Relaxed structures from a DFT study of Hf(NMe2)4 adsorbed on hydroxylated monoclinic HfO2(-111), with 2.3 terminal OH and 2.3 bridging OH per nm²

They can include metastable forms and reference structures, such as a clean host or a free molecule. Learned potentials proposed many of the starting structures, and made any amorphous part.

A slab (C8H36Hf37N4O78), relaxed in r2SCAN+rVV10 with the first 45 atoms held:
163
Lattice="11.8704 0 0 -4.9449 11.0328 0 0 0 35" pbc="T T F"
H 5.751 0.775 5.004
H 0.148 4.439 5
H 6.411 8.122 5.001
O 6.536 0.742 5.556
O 0.933 4.409 5.553
O 7.196 8.091 5.554
H 7.313 2.317 5.789
H 1.708 5.995 5.787
H -3.897 9.674 5.787
O 7.827 3.063 6.194
O 2.221 6.74 6.193
O -3.384 10.418 6.194
O 10.59 0.437 6.717
O 4.985 4.115 6.717
O -0.62 7.793 6.717
O 4.18 0.523 6.891
O -1.425 4.201 6.891
O 4.84 7.878 6.891
O 1.743 1.992 7.309
Hf 9.5 2.307 7.263
O 8.008 5.67 7.308
Hf 3.895 5.984 7.263
O 2.403 9.348 7.307
Hf -1.71 9.662 7.263
Hf 6.26 0.164 7.485
O 8.253 0.694 7.528
Hf 3.756 2.563 7.468
Hf 0.655 3.841 7.484
O 2.648 4.372 7.528
Hf -1.849 6.241 7.467
Hf 6.92 7.519 7.484
O -2.957 8.05 7.527
Hf 4.416 9.918 7.467
Hf 0.508 0.409 7.787
Hf 6.774 4.087 7.787
Hf 1.168 7.764 7.787
O 5.817 2.115 8.188
O 0.213 5.793 8.187
O 6.478 9.47 8.187
O -0.555 2.245 8.378
O 5.71 5.923 8.378
O 0.104 9.6 8.378
O 8.502 3.201 8.729
O 2.897 6.879 8.728
O -2.708 10.556 8.728
O 3.71 2.777 9.428
O -1.903 6.445 9.427
O 4.361 10.143 9.441
O 6.635 0.16 9.806
O 1.002 3.82 9.794
O 7.276 7.512 9.783
O 6.47 3.969 9.946
O 0.869 7.663 9.938
O 0.201 0.307 9.954
Hf 5.5 1.971 10.283
Hf -0.109 5.652 10.285
Hf 6.136 9.35 10.322
Hf 5.999 5.963 10.528
Hf 0.399 9.649 10.536
O 4.218 0.414 10.554
Hf -0.283 2.283 10.622
O -1.381 4.09 10.607
O 4.871 7.763 10.561
O 9.617 1.677 10.705
Hf 8.529 3.498 10.748
O 4.031 5.345 10.703
Hf 2.908 7.17 10.75
O -1.574 9.045 10.687
Hf -2.701 10.859 10.747
Hf 8.402 0.088 11.035
Hf 2.749 3.791 10.967
Hf -2.846 7.49 10.956
O 1.76 1.808 11.349
O 8.048 5.473 11.325
O 2.429 9.148 11.363
O 7.239 1.961 11.549
O 1.62 5.625 11.496
O -3.974 9.315 11.508
O 4.51 2.905 11.843
O -1.051 6.674 11.828
O 5.192 10.294 11.902
O 6.027 6.33 12.536
O 0.418 10.019 12.562
O -0.331 2.519 12.665
O 3.215 7.165 12.892
O -2.373 10.883 12.899
O 8.877 3.545 12.955
O -3.167 7.373 13.039
O 2.434 3.685 13.065
O 8.057 0.016 13.161
Hf 7.755 5.399 13.444
Hf 1.45 1.684 13.471
Hf 2.132 9.038 13.49
Hf 7.607 2.018 13.7
O 6.45 3.853 13.716
Hf 4.472 3.228 13.78
O -0.011 5.097 13.841
Hf 1.993 5.611 13.786
Hf -1.101 6.927 13.775
Hf -3.604 9.293 13.777
O 0.908 7.461 13.925
O 6.278 8.741 13.872
O 0.263 0.086 13.977
O 5.676 1.46 13.993
Hf 5.012 7.131 14.03
Hf 5.15 10.521 14.004
Hf -0.578 10.845 14.059
Hf -1.276 3.568 14.298
O 4.084 5.237 14.406
O -1.511 8.957 14.39
O 3.271 1.658 14.542
O -2.353 5.439 14.519
O 3.878 8.928 14.543
O 9.587 1.528 14.606
O 0.57 2.745 15.057
O 6.699 6.326 15.092
O 1.09 9.999 15.081
H 1.083 3.466 15.494
H 7.242 7.067 15.473
O 7.731 2.707 15.708
O -3.767 8.581 15.704
H 1.634 10.548 15.732
O 1.789 5.107 15.751
H 7.043 3.286 16.041
H -2.915 8.504 16.143
H -0.148 1.141 16.228
H 2.626 5.077 16.223
N 5.311 10.634 16.345
H 5.674 1.835 16.399
H -4.444 10.579 16.548
N 10.189 3.491 16.643
H 8.452 4.755 16.585
C 11.534 0.214 16.77
Hf 9.079 1.443 16.792
H 6 8.692 16.788
H 4.23 8.891 16.848
H 5.023 0.358 17.094
N 7.139 0.466 17.085
C 9.37 4.617 17.145
H -1.942 5.56 17.07
C 5.182 9.364 17.073
C 5.834 1.103 17.186
H 0.175 2.698 17.368
H 0.073 4.455 17.377
C -0.497 3.533 17.533
H 11.553 0.409 17.847
H 1.519 9.611 17.791
C 2.196 10.425 18.087
H 5.681 1.586 18.164
H 9.131 4.477 18.204
H 5.253 9.515 18.158
H 3.186 10.009 18.228
H 7.672 2.691 18.558
H -0.82 3.499 18.58
N 9.369 1.44 18.831
H 1.855 10.795 19.064
C 8.298 2.267 19.358
H 10.958 0.282 19.584
C 10.166 0.948 19.924
H 8.683 3.124 19.932
H 7.623 1.701 20.017
H 10.639 1.766 20.491
H 9.55 0.381 20.641

A slab (C8H36Hf37N4O78), relaxed in r2SCAN+rVV10 with the first 45 atoms held:
163
Lattice="11.8704 0 0 -4.9449 11.0328 0 0 0 35" pbc="T T F"
H 5.751 0.775 5.004
H 0.148 4.439 5
H 6.411 8.122 5.001
O 6.536 0.742 5.556
O 0.933 4.409 5.553
O 7.196 8.091 5.554
H 7.313 2.317 5.789
H 1.708 5.995 5.787
H -3.897 9.674 5.787
O 7.827 3.063 6.194
O 2.221 6.74 6.193
O -3.384 10.418 6.194
O 10.59 0.437 6.717
O 4.985 4.115 6.717
O -0.62 7.793 6.717
O 4.18 0.523 6.891
O -1.425 4.201 6.891
O 4.84 7.878 6.891
O 1.743 1.992 7.309
Hf 9.5 2.307 7.263
O 8.008 5.67 7.308
Hf 3.895 5.984 7.263
O 2.403 9.348 7.307
Hf -1.71 9.662 7.263
Hf 6.26 0.164 7.485
O 8.253 0.694 7.528
Hf 3.756 2.563 7.468
Hf 0.655 3.841 7.484
O 2.648 4.372 7.528
Hf -1.849 6.241 7.467
Hf 6.92 7.519 7.484
O -2.957 8.05 7.527
Hf 4.416 9.918 7.467
Hf 0.508 0.409 7.787
Hf 6.774 4.087 7.787
Hf 1.168 7.764 7.787
O 5.817 2.115 8.188
O 0.213 5.793 8.187
O 6.478 9.47 8.187
O -0.555 2.245 8.378
O 5.71 5.923 8.378
O 0.104 9.6 8.378
O 8.502 3.201 8.729
O 2.897 6.879 8.728
O -2.708 10.556 8.728
O 3.694 2.774 9.441
O -1.902 6.439 9.432
O 4.356 10.111 9.428
O 6.61 0.146 9.788
O 1.022 3.831 9.806
O 7.266 7.499 9.788
O 0.208 0.305 9.935
O 6.469 3.984 9.948
O 0.868 7.644 9.941
Hf 5.474 1.991 10.318
Hf -0.105 5.65 10.293
Hf 6.153 9.326 10.284
Hf -0.266 2.287 10.543
Hf 0.391 9.629 10.532
O 4.221 0.404 10.607
O -1.381 4.095 10.605
Hf 5.989 5.96 10.6
O 4.88 7.768 10.626
O 9.625 1.687 10.667
Hf 8.507 3.502 10.744
O 4.018 5.354 10.695
O -1.587 9.031 10.662
Hf -2.7 10.844 10.745
Hf 2.916 7.162 10.756
Hf 8.36 0.127 10.958
Hf 2.789 3.773 11.03
Hf -2.852 7.475 10.969
O 2.435 9.135 11.347
O 1.769 1.791 11.365
O 8.033 5.481 11.35
O 7.236 1.96 11.5
O 1.636 5.626 11.543
O -3.986 9.303 11.494
O -1.051 6.678 11.837
O 5.221 10.37 11.821
O 4.541 2.962 11.885
O -0.284 2.558 12.577
O 5.959 6.216 12.633
O 0.38 9.883 12.561
O 8.815 3.52 12.905
O -2.41 10.835 12.89
O 8.021 0.001 13.033
O 3.212 7.2 12.984
O -3.172 7.36 13.063
O 2.444 3.656 13.151
Hf 1.466 1.665 13.484
Hf 7.702 5.366 13.478
Hf 2.13 9.046 13.478
O 5.609 1.363 13.797
Hf 7.595 1.922 13.77
O -0.013 5.073 13.771
Hf 1.953 5.611 13.783
Hf -1.126 6.897 13.791
O 6.261 8.775 13.801
Hf -3.616 9.282 13.794
Hf 5.164 10.609 13.767
O 0.252 0.103 13.997
Hf 4.505 3.142 13.965
Hf -1.283 3.475 14.04
O 6.529 3.754 13.995
O 0.894 7.452 14.001
Hf -0.607 10.79 14.03
Hf 4.983 7.248 14.207
O 9.675 1.569 14.384
O -1.539 8.916 14.422
O 3.225 1.558 14.532
O 4.083 5.245 14.481
O -2.347 5.362 14.525
O 3.918 9.128 14.504
O 0.431 2.701 15.1
O 6.785 6.41 15.08
O 1.085 10.042 15.092
H 0.956 3.431 15.489
H 7.309 7.156 15.477
H 1.615 10.797 15.467
O 7.389 1.256 15.709
O -3.843 8.712 15.747
O 1.81 5.095 15.788
H 8.236 1.17 16.157
H 2.295 7.733 16.23
H -3.01 8.667 16.224
N 4.632 3.252 16.313
H 9.205 3.706 16.334
H 6.115 4.788 16.39
N 4.346 7.15 16.497
H 6.732 3.17 16.647
Hf 3.553 5.113 16.602
H -0.422 4.851 16.77
H 3.346 9.007 16.829
H 4.939 1.246 16.929
H 3.24 1.772 16.889
H 10.548 2.67 16.944
C 5.881 3.821 16.859
H -2.622 6.12 16.93
C 3.147 7.934 16.884
C 4.256 2.085 17.121
C 9.922 3.535 17.169
H 5.796 8.564 17.164
H 6.267 6.88 17.373
C 5.422 7.565 17.417
N -1.131 4.683 17.479
C -1.906 5.884 17.733
H 5.81 3.941 17.949
H -1.232 6.732 17.868
H 2.847 7.685 17.911
H 9.295 3.282 18.03
H 4.314 2.325 18.19
H 1.274 4.371 18.335
H 5.048 7.594 18.446
N 3.29 4.956 18.637
H -2.472 5.759 18.661
C 1.997 4.515 19.14
H 5.184 5.49 19.394
H 2.084 3.565 19.69
C 4.206 5.152 19.74
H 1.563 5.252 19.833
H 4.354 4.224 20.314
H 3.827 5.906 20.447

The free adsorbate (C8H24HfN4), relaxed in r2SCAN+rVV10:
37
C8H24HfN4
Hf -0.025 -0.015 0.004
C 1.221 -1.074 2.722
N 0.378 -0.158 1.989
C -0.204 0.854 2.85
H 2.048 -0.551 3.226
H 0.658 -1.609 3.501
H 1.653 -1.815 2.047
H -0.846 0.411 3.626
H -0.821 1.55 2.271
H 0.567 1.449 3.363
C 2.503 -0.931 -1.557
N 1.224 -1.286 -0.983
C 0.876 -2.665 -1.26
H 2.512 -1.065 -2.65
H 2.742 0.115 -1.353
H 3.316 -1.548 -1.148
H -0.103 -2.909 -0.837
H 1.609 -3.363 -0.83
H 0.833 -2.866 -2.341
C -3.046 -0.884 0.545
N -1.953 -0.552 -0.337
C -2.316 -0.669 -1.736
H -2.734 -0.792 1.587
H -3.397 -1.915 0.388
H -3.911 -0.222 0.388
H -1.458 -0.436 -2.382
H -2.645 -1.687 -1.992
H -3.128 0.02 -2.011
C -0.525 2.754 -1.423
N 0.303 1.909 -0.593
C 1.486 2.602 -0.129
H -1.418 2.217 -1.751
H -0.858 3.654 -0.883
H 0.012 3.097 -2.32
H 2.08 1.96 0.53
H 2.135 2.913 -0.962
H 1.232 3.509 0.442
